Relaxed structures: SrPbGe2O6

In SrPbGe2O6, every Sr atom was replaced by Ca or Ba. Each began in the structure of SrPbGe2O6, and the atoms and the lattice relaxed within its symmetry.

CaPbGe2O6 (P4/mmm), held on the lattice of SrPbGe2O6, relaxed in PBEsol (Quantum ESPRESSO):
{"group": "P4/mmm", "cell": {"a": 5.407, "c": 3.828}, "sites": [["Ca", "1b", 0, 0, 0.5], ["Ge", "2f", 0, 0.5, 0], ["O", "2e", 0, 0.5, 0.5], ["O", "4j", 0.2426, 0.2426, 0], ["Pb", "1d", 0.5, 0.5, 0.5]]}
